Relaxed structures from a DFT study of Al on W's site at the top of the slip by 1/2[11-1] on (112) in W (Im-3m)

They can include metastable forms and reference structures, such as a clean host or a free molecule. Learned potentials proposed many of the starting structures, and made any amorphous part.

A guest at one site (AlW101), relaxed in r2SCAN with the slip held:
102
Lattice="0 -8.9631 0 8.2331 4.4815 0 0.6495 -2.2408 22.1807" pbc="T T T"
W 6.403 -2.241 0.549
W 0.915 -6.723 0.551
W 3.658 -6.722 0.551
W 0.915 -2.241 0.551
W 3.659 -2.241 0.551
W 6.404 2.242 0.55
W 1.829 -4.481 1.846
W 4.576 -4.482 1.848
W 7.317 -4.482 1.846
W 1.83 -0.001 1.847
W 4.574 0 1.844
W 7.318 0 1.846
W 2.745 -6.722 3.141
W 2.745 -2.241 3.141
W 5.489 -2.239 3.142
W 8.233 -2.241 3.14
W 5.488 2.239 3.142
W 8.232 2.241 3.14
W 0.914 -8.963 4.433
W 0.915 -4.482 4.439
W 3.658 -4.482 4.433
W 6.406 -4.482 4.443
W 3.659 0 4.431
W 6.403 0 4.434
W 1.829 -6.718 5.731
W 4.575 -6.721 5.733
W 1.828 -2.245 5.731
W 4.575 -2.242 5.732
W 7.318 -2.243 5.729
W 7.318 2.243 5.729
W 2.745 -4.481 7.016
W 5.469 -4.481 7.011
W 8.245 -4.481 7.03
W 2.752 -0.001 7.003
W 5.493 -0.001 7.006
W 8.229 0 7.01
W 3.646 -6.75 8.336
W 0.925 -6.713 8.323
W 0.922 -2.25 8.323
W 3.642 -2.214 8.335
W 6.411 -2.248 8.307
W 6.41 2.248 8.307
Al 1.827 -8.963 9.515
W 1.847 -4.483 9.588
W 4.581 -4.48 9.601
W 7.269 -4.479 9.592
W 4.64 -0.002 9.585
W 7.279 0 9.595
W 1.547 -6.762 11.054
W 4.315 -6.698 11.113
W 4.322 -2.265 11.112
W 1.547 -2.204 11.052
W 7.058 -2.245 11.098
W 7.063 2.247 11.098
W 2.471 -8.964 12.327
W 2.482 -4.481 12.378
W 5.225 -4.481 12.396
W 7.953 -4.482 12.41
W 5.215 0 12.366
W 7.995 0.001 12.371
W 0.652 -6.723 13.674
W 3.391 -6.722 13.678
W 6.138 -6.729 13.685
W 0.653 -2.24 13.675
W 3.391 -2.241 13.677
W 6.138 -2.234 13.686
W 4.303 0 14.947
W 1.565 -8.963 14.955
W 1.566 -4.481 14.955
W 4.31 -4.482 14.962
W 7.054 -4.481 14.967
W 7.055 0 14.954
W 2.478 -6.722 16.253
W 5.223 -6.723 16.256
W 2.479 -2.241 16.253
W 5.222 -2.239 16.256
W 7.969 -2.24 16.257
W 7.969 2.239 16.257
W 0.651 -8.963 17.548
W 3.394 -8.963 17.549
W 0.649 -4.481 17.549
W 3.393 -4.481 17.549
W 6.138 0 17.548
W 6.138 -4.482 17.553
W 1.563 -6.722 18.845
W 4.309 -6.723 18.845
W 7.054 -6.722 18.846
W 1.564 -2.241 18.845
W 4.309 -2.24 18.845
W 7.053 -2.241 18.846
W 2.479 -8.962 20.139
W 2.479 -4.481 20.14
W 5.222 -4.483 20.139
W 7.968 -4.482 20.141
W 5.224 0.001 20.139
W 7.968 0 20.139
W 0.65 -6.722 21.435
W 3.394 -6.722 21.435
W 6.137 -6.723 21.435
W 0.651 -2.241 21.436
W 3.393 -2.24 21.435
W 6.138 -2.241 21.436

A guest at one site (AlW101), relaxed in r2SCAN with the slip held:
102
Lattice="0 -8.9631 0 8.2331 4.4815 0 0.6495 -2.2408 22.1807" pbc="T T T"
W 3.659 -6.722 0.548
W 6.402 -2.241 0.55
W 0.916 -6.723 0.553
W 0.913 -2.24 0.55
W 3.66 -2.24 0.551
W 6.404 2.242 0.552
W 1.831 -4.482 1.844
W 4.573 -4.484 1.843
W 7.319 -4.481 1.843
W 1.83 0 1.844
W 4.573 0.002 1.844
W 7.319 -0.001 1.843
W 2.742 -6.722 3.141
W 2.744 -2.241 3.136
W 5.495 -2.241 3.145
W 8.23 -2.241 3.136
W 5.489 2.241 3.139
W 8.233 2.24 3.142
W 0.914 -8.969 4.431
W 0.914 -4.476 4.431
W 3.662 -4.478 4.427
W 6.401 -4.478 4.429
W 3.663 -0.003 4.428
W 6.4 -0.003 4.429
W 1.833 -6.723 5.708
W 4.575 -6.722 5.726
W 1.835 -2.24 5.725
W 4.558 -2.24 5.725
W 7.307 2.241 5.724
W 7.337 -2.242 5.758
W 2.738 -4.506 7.012
W 5.493 -4.479 7.002
W 8.234 -4.495 7.002
W 2.738 0.024 7.012
W 5.494 -0.003 7.002
W 8.234 0.014 7.001
Al 0.925 -6.723 8.313
W 3.693 -6.721 8.311
W 0.914 -2.24 8.301
W 3.667 -2.242 8.303
W 6.354 -2.24 8.302
W 6.402 2.241 8.31
W 1.844 -9 9.599
W 4.553 -4.478 9.602
W 1.841 -4.446 9.599
W 7.326 -4.436 9.565
W 4.556 -0.001 9.601
W 7.324 -0.046 9.566
W 1.565 -6.722 11.042
W 4.308 -6.723 11.104
W 1.576 -2.241 11.114
W 4.306 -2.239 11.098
W 7.024 -2.239 11.116
W 7.074 2.238 11.069
W 2.476 -8.959 12.38
W 2.478 -4.486 12.379
W 5.225 -4.49 12.392
W 7.968 -4.481 12.381
W 5.225 0.008 12.392
W 7.969 0 12.382
W 0.651 -6.722 13.673
W 3.387 -6.722 13.671
W 6.144 -6.722 13.677
W 0.651 -2.242 13.686
W 3.394 -2.241 13.686
W 6.136 -2.24 13.686
W 1.563 -8.961 14.963
W 1.563 -4.484 14.964
W 4.309 -4.482 14.964
W 7.055 -4.483 14.963
W 4.308 0.001 14.963
W 7.053 0 14.965
W 2.478 -6.721 16.254
W 5.223 -6.722 16.254
W 2.48 -2.24 16.257
W 5.224 -2.242 16.258
W 7.968 -2.241 16.255
W 7.968 2.241 16.257
W 0.65 -8.963 17.552
W 3.394 -8.963 17.553
W 0.649 -4.481 17.552
W 3.394 -4.482 17.553
W 6.138 -4.482 17.553
W 6.138 0.001 17.553
W 1.564 -6.722 18.845
W 4.308 -6.722 18.846
W 7.052 -6.723 18.845
W 1.564 -2.241 18.846
W 4.309 -2.241 18.846
W 7.053 -2.24 18.847
W 2.478 -8.963 20.14
W 2.479 -4.482 20.142
W 5.223 -4.482 20.141
W 7.969 -4.482 20.142
W 5.223 0 20.143
W 7.968 0 20.141
W 0.649 -6.722 21.437
W 3.393 -6.722 21.434
W 6.14 -6.722 21.435
W 0.65 -2.241 21.436
W 3.394 -2.242 21.434
W 6.138 -2.241 21.435

A guest at one site (AlW101), relaxed in r2SCAN with the slip held:
102
Lattice="0 -8.9631 0 8.2331 4.4815 0 0.6495 -2.2408 22.1807" pbc="T T T"
W 0.915 -2.24 0.55
W 0.915 -6.722 0.55
W 3.661 -6.722 0.552
W 3.66 -2.241 0.551
W 6.402 -2.239 0.551
W 6.402 2.238 0.55
W 1.828 -4.481 1.846
W 4.575 -4.482 1.843
W 1.827 0 1.839
W 4.572 0 1.847
W 7.318 0 1.847
W 7.324 -4.481 1.852
W 2.744 -6.719 3.135
W 2.744 -2.245 3.134
W 5.493 -2.245 3.135
W 8.229 -2.244 3.132
W 5.493 2.245 3.135
W 8.229 2.245 3.132
W 0.91 -4.481 4.43
W 3.665 -4.481 4.428
W 6.384 -4.481 4.435
W 3.663 0 4.404
W 6.407 0 4.429
W 0.926 -8.964 4.46
W 1.829 -6.694 5.708
W 4.567 -6.75 5.74
W 1.83 -2.268 5.708
W 4.566 -2.214 5.739
W 7.326 -2.242 5.723
W 7.325 2.241 5.723
W 2.747 -4.482 7.005
W 5.491 -4.481 7.006
W 8.202 -4.481 6.995
Al 2.743 0 6.992
W 5.52 0 7.008
W 8.23 0 7.011
W 0.925 -6.746 8.278
W 3.657 -6.702 8.317
W 3.657 -2.26 8.318
W 0.922 -2.218 8.279
W 6.397 -2.238 8.313
W 6.397 2.239 8.314
W 4.519 -0.001 9.549
W 1.823 -8.961 9.589
W 1.828 -4.484 9.593
W 4.6 -4.482 9.592
W 7.334 -4.479 9.596
W 7.339 -0.001 9.593
W 1.561 -6.725 11.091
W 4.315 -6.731 11.095
W 1.567 -2.24 11.091
W 4.318 -2.232 11.096
W 7.047 -2.245 11.104
W 7.044 2.248 11.101
W 2.474 -8.964 12.379
W 2.483 -4.482 12.379
W 5.221 -4.482 12.39
W 7.969 -4.482 12.39
W 5.224 0.001 12.374
W 7.97 0 12.384
W 0.649 -6.722 13.683
W 3.393 -6.723 13.68
W 6.138 -6.723 13.687
W 0.649 -2.242 13.682
W 3.396 -2.239 13.68
W 6.137 -2.241 13.687
W 1.564 -8.963 14.965
W 1.566 -4.481 14.964
W 4.309 -4.481 14.966
W 7.053 -4.482 14.965
W 4.307 0 14.964
W 7.052 0.001 14.962
W 2.478 -6.722 16.258
W 5.223 -6.722 16.258
W 2.478 -2.242 16.259
W 5.224 -2.24 16.259
W 7.968 -2.24 16.26
W 7.969 2.24 16.26
W 0.65 -8.963 17.554
W 3.394 -8.962 17.553
W 0.65 -4.482 17.552
W 3.394 -4.482 17.553
W 6.138 -4.482 17.554
W 6.138 0.001 17.554
W 1.565 -6.722 18.847
W 4.308 -6.723 18.848
W 7.053 -6.723 18.847
W 1.565 -2.241 18.848
W 4.308 -2.241 18.847
W 7.052 -2.241 18.848
W 2.479 -8.964 20.143
W 2.479 -4.481 20.142
W 5.223 -4.483 20.14
W 7.969 -4.482 20.142
W 5.223 0.001 20.141
W 7.969 0.001 20.142
W 0.65 -6.722 21.437
W 3.394 -6.722 21.437
W 6.139 -6.722 21.438
W 0.647 -2.241 21.437
W 3.395 -2.241 21.439
W 6.139 -2.241 21.436

A guest at one site (AlW101), relaxed in r2SCAN with the slip held:
102
Lattice="0 -8.9631 0 8.2331 4.4815 0 0.6495 -2.2408 22.1807" pbc="T T T"
W 3.687 -6.723 0.549
W 0.915 -2.241 0.548
W 3.667 -2.241 0.542
W 6.376 -2.24 0.547
Al 0.915 -6.722 0.551
W 6.395 2.241 0.554
W 4.563 -4.482 1.844
W 7.327 -4.455 1.825
W 4.563 0 1.844
W 7.328 -0.026 1.825
W 1.831 -4.456 1.851
W 1.832 -0.026 1.85
W 2.728 -6.722 3.105
W 2.749 -2.24 3.131
W 5.487 -2.241 3.133
W 5.508 2.241 3.129
W 8.229 2.24 3.134
W 8.231 -2.24 3.156
W 0.915 -8.968 4.427
W 0.915 -4.477 4.427
W 3.662 -4.486 4.428
W 6.4 -4.485 4.427
W 3.662 0.004 4.428
W 6.4 0.004 4.427
W 1.833 -6.723 5.724
W 4.568 -6.722 5.711
W 1.83 -2.241 5.717
W 4.574 -2.241 5.715
W 7.32 -2.241 5.714
W 7.318 2.241 5.72
W 2.745 -4.482 6.999
W 5.489 -4.479 7
W 8.232 -4.481 6.999
W 2.744 0 7
W 5.49 -0.002 7
W 8.233 -0.001 6.999
W 0.914 -6.722 8.294
W 3.663 -6.722 8.298
W 0.914 -2.241 8.299
W 3.658 -2.241 8.3
W 6.403 -2.24 8.302
W 6.402 2.24 8.296
W 1.83 -8.962 9.587
W 1.829 -4.482 9.588
W 4.572 -4.482 9.589
W 7.319 -4.482 9.591
W 4.576 -0.001 9.591
W 7.317 0.001 9.589
W 1.562 -6.721 11.097
W 4.306 -6.721 11.097
W 1.567 -2.241 11.097
W 4.311 -2.242 11.096
W 7.052 -2.24 11.099
W 7.055 2.239 11.097
W 2.48 -8.963 12.384
W 2.478 -4.481 12.388
W 5.224 -4.482 12.387
W 7.968 -4.482 12.388
W 5.221 0 12.389
W 7.969 0.001 12.389
W 0.649 -6.723 13.687
W 3.394 -6.721 13.686
W 6.138 -6.722 13.686
W 0.649 -2.24 13.687
W 3.394 -2.243 13.686
W 6.138 -2.241 13.687
W 1.567 -8.963 14.97
W 1.563 -4.482 14.968
W 4.309 -4.481 14.97
W 7.051 -4.481 14.969
W 4.309 0 14.966
W 7.052 0 14.968
W 2.48 -6.722 16.264
W 5.222 -6.724 16.263
W 2.48 -2.241 16.264
W 5.222 -2.239 16.264
W 7.968 -2.242 16.262
W 7.969 2.242 16.262
W 0.646 -8.963 17.552
W 3.392 -8.963 17.56
W 0.649 -4.481 17.56
W 3.394 -4.482 17.556
W 6.143 -4.482 17.565
W 6.139 0 17.56
W 1.564 -6.717 18.848
W 4.312 -6.719 18.848
W 7.049 -6.718 18.846
W 1.564 -2.247 18.849
W 4.313 -2.244 18.848
W 7.05 -2.245 18.847
W 2.48 -8.963 20.119
W 2.484 -4.481 20.141
W 5.204 -4.481 20.148
W 5.225 0 20.142
W 7.964 0 20.145
W 7.983 -4.481 20.171
W 0.649 -6.698 21.426
W 6.148 -6.723 21.432
W 0.649 -2.265 21.425
W 6.148 -2.24 21.431
W 3.385 -6.749 21.451
W 3.384 -2.214 21.451

A guest at one site (AlW101), relaxed in r2SCAN with the slip held:
102
Lattice="0 -8.9631 0 8.2331 4.4815 0 0.6495 -2.2408 22.1807" pbc="T T T"
W 6.413 -2.213 0.532
W 6.413 2.214 0.532
W 0.916 -6.748 0.557
W 3.649 -6.722 0.551
W 0.915 -2.216 0.558
W 3.648 -2.241 0.551
W 1.814 -4.482 1.811
W 4.594 -4.481 1.834
W 7.314 -4.482 1.84
W 1.834 0 1.837
W 4.571 0 1.84
W 7.317 0 1.863
W 2.748 -6.718 3.135
W 2.748 -2.245 3.135
W 5.485 -2.245 3.134
W 8.233 -2.246 3.134
W 5.485 2.245 3.134
W 8.234 2.247 3.134
W 0.916 -8.963 4.422
W 0.918 -4.482 4.43
W 3.653 -4.481 4.417
W 6.403 -4.481 4.425
W 3.659 0 4.422
W 6.406 0 4.421
W 1.829 -6.721 5.72
W 4.575 -6.725 5.719
W 1.829 -2.242 5.72
W 4.575 -2.238 5.719
W 7.317 -2.241 5.719
W 7.318 2.241 5.719
W 2.747 -4.482 6.999
W 5.488 -4.481 6.998
W 8.234 -4.482 7
W 2.745 0 7
W 5.489 0 7.002
W 8.23 0 6.998
W 0.915 -6.723 8.299
W 3.659 -6.722 8.302
W 0.916 -2.241 8.299
W 3.658 -2.242 8.302
W 6.403 -2.242 8.302
W 6.404 2.243 8.302
W 1.831 -8.963 9.589
W 1.827 -4.482 9.589
W 4.57 -4.48 9.59
W 7.318 -4.482 9.59
W 4.577 -0.001 9.587
W 7.32 0.001 9.59
W 1.562 -6.723 11.098
W 4.306 -6.721 11.101
W 1.564 -2.241 11.099
W 4.312 -2.242 11.098
W 7.055 -2.24 11.099
W 7.052 2.241 11.099
W 2.479 -8.965 12.386
W 2.479 -4.48 12.386
W 5.224 -4.48 12.387
W 7.967 -4.481 12.389
W 5.223 -0.001 12.386
W 7.968 0 12.389
W 0.652 -6.722 13.69
W 3.394 -6.723 13.687
W 6.138 -6.722 13.688
W 0.649 -2.241 13.688
W 3.394 -2.241 13.69
W 6.136 -2.24 13.69
W 1.565 -8.963 14.969
W 1.565 -4.482 14.969
W 4.308 -4.484 14.969
W 7.053 -4.48 14.968
W 4.308 0.002 14.969
W 7.053 -0.001 14.968
W 2.477 -6.722 16.267
W 5.224 -6.722 16.267
W 2.48 -2.241 16.263
W 5.229 -2.241 16.271
W 7.965 -2.241 16.259
W 7.966 2.241 16.266
W 0.649 -8.969 17.555
W 3.398 -8.967 17.554
W 0.649 -4.476 17.554
W 3.398 -4.477 17.554
W 6.135 -4.477 17.553
W 6.135 -0.004 17.553
W 1.566 -6.722 18.826
W 4.311 -6.723 18.848
W 1.569 -2.241 18.848
W 7.049 -6.723 18.851
W 4.288 -2.241 18.854
W 7.069 -2.24 18.877
W 5.234 -4.481 20.137
W 7.967 -4.506 20.131
W 5.234 0 20.137
W 7.966 0.026 20.131
W 2.469 -8.936 20.156
W 2.47 -4.509 20.157
Al 0.649 -6.722 21.434
W 3.421 -6.723 21.435
W 6.13 -6.722 21.44
W 0.649 -2.241 21.434
W 3.403 -2.241 21.429
W 6.111 -2.24 21.434
